Relaxed crystal structures

ZrIrSb (F-43m), relaxed in HSE06:
{"group": "F-43m", "cell": {"a": 6.301}, "sites": [["Zr", "4a", 0, 0, 0], ["Sb", "4b", 0.5, 0.5, 0.5], ["Ir", "4c", 0.25, 0.25, 0.25]]}

NaLi2Sb (Fm-3m), relaxed in HSE06:
{"group": "Fm-3m", "cell": {"a": 6.794}, "sites": [["Sb", "4a", 0, 0, 0], ["Na", "4b", 0.5, 0.5, 0.5], ["Li", "8c", 0.25, 0.25, 0.25]]}

LiScIrSb (F-43m), relaxed in HSE06:
{"group": "F-43m", "cell": {"a": 6.389}, "sites": [["Sc", "4a", 0, 0, 0], ["Sb", "4b", 0.5, 0.5, 0.5], ["Ir", "4c", 0.25, 0.25, 0.25], ["Li", "4d", 0.75, 0.75, 0.75]]}

KBeSb (P63/mmc), relaxed in HSE06:
{"group": "P6_3/mmc", "cell": {"a": 4.203, "c": 10.865}, "sites": [["K", "2a", 0, 0, 0], ["Be", "2c", "1/3", "2/3", 0.25], ["Sb", "2d", "1/3", "2/3", 0.75]]}

K2CuSb (Cmcm), relaxed in HSE06:
{"group": "Cmcm", "cell": {"a": 10.591, "b": 7.976, "c": 6.282}, "sites": [["K", "8g", 0.1682, 0.6533, 0.25], ["Cu", "4a", 0, 0, 0], ["Sb", "4c", 0, 0.2469, 0.25]]}

Li2CuSb (F-43m), relaxed in HSE06:
{"group": "F-43m", "cell": {"a": 6.322}, "sites": [["Sb", "4a", 0, 0, 0], ["Li", "4b", 0.5, 0.5, 0.5], ["Cu", "4c", 0.25, 0.25, 0.25], ["Li", "4d", 0.75, 0.75, 0.75]]}

Li12SbAs3 (Pm-3m), relaxed in HSE06:
{"group": "Pm-3m", "cell": {"a": 6.203}, "sites": [["Sb", "1a", 0, 0, 0], ["As", "3c", 0, 0.5, 0.5], ["Li", "1b", 0.5, 0.5, 0.5], ["Li", "3d", 0.5, 0, 0], ["Li", "8g", 0.2564, 0.2564, 0.2564]]}

Li6SbAs (I41/amd), relaxed in HSE06:
{"group": "I4_1/amd", "origin": 1, "cell": {"a": 6.289, "c": 12.741}, "sites": [["Sb", "4a", 0, 0, 0], ["As", "4b", 0, 0, 0.5], ["Li", "8e", 0, 0, 0.2335], ["Li", "16f", 0.2763, 0.25, 0.125]]}

Na2Li4SbAs (I41/amd), relaxed in HSE06:
{"group": "I4_1/amd", "origin": 1, "cell": {"a": 6.589, "c": 13.271}, "sites": [["Sb", "4a", 0, 0, 0], ["As", "4b", 0, 0, 0.5], ["Na", "8e", 0, 0, 0.2417], ["Li", "16f", 0.2711, 0.25, 0.125]]}

K4Li8Bi3Sb (Pm-3m), relaxed in HSE06:
{"group": "Pm-3m", "cell": {"a": 7.298}, "sites": [["Sb", "1a", 0, 0, 0], ["Bi", "3c", 0, 0.5, 0.5], ["K", "1b", 0.5, 0.5, 0.5], ["K", "3d", 0.5, 0, 0], ["Li", "8g", 0.2476, 0.2476, 0.2476]]}

TaRuSb (F-43m), relaxed in HSE06:
{"group": "F-43m", "cell": {"a": 6.126}, "sites": [["Ta", "4a", 0, 0, 0], ["Sb", "4b", 0.5, 0.5, 0.5], ["Ru", "4c", 0.25, 0.25, 0.25]]}

ScPtSb (F-43m), relaxed in HSEsol:
{"group": "F-43m", "cell": {"a": 6.287}, "sites": [["Sc", "4a", 0, 0, 0], ["Sb", "4b", 0.5, 0.5, 0.5], ["Pt", "4c", 0.25, 0.25, 0.25]]}

Hf3Pt3Sb4 (I-43d), relaxed in HSEsol:
{"group": "I-43d", "cell": {"a": 9.305}, "sites": [["Hf", "12a", 0.375, 0, 0.25], ["Pt", "12b", 0.875, 0, 0.25], ["Sb", "16c", 0.0915, 0.0915, 0.0915]]}

ScZrIrPtSb2 (R3m), relaxed in HSE06:
{"group": "R3m", "cell": {"a": 4.464, "c": 21.92}, "sites": [["Sc", "3a", 0, 0, 0], ["Ir", "3a", 0, 0, 0.1246], ["Sb", "3a", 0, 0, 0.2484], ["Zr", "3a", 0, 0, 0.4975], ["Pt", "3a", 0, 0, 0.6233], ["Sb", "3a", 0, 0, 0.7488]]}

Sc2ZrIrPt2Sb3 (Imm2), relaxed in HSE06:
{"group": "Imm2", "cell": {"a": 4.465, "b": 13.43, "c": 6.327}, "sites": [["Zr", "2a", 0, 0, 0], ["Sc", "4d", 0, 0.3351, -0.0027], ["Sb", "2a", 0, 0, 0.4925], ["Sb", "4d", 0, 0.3329, 0.5022], ["Ir", "2b", 0, 0.5, 0.7424], ["Pt", "4d", 0, 0.1653, 0.7502]]}
